Relaxed crystal structures

VCrCo6 (P-6m2), relaxed in r2SCAN:
{"group": "P-6m2", "cell": {"a": 5, "c": 4.046}, "sites": [["V", "1a", 0, 0, 0], ["Cr", "1d", "1/3", "2/3", 0.5], ["Co", "3j", 0.5022, 0.4978, 0], ["Co", "3k", 0.8289, 0.1711, 0.5]]}
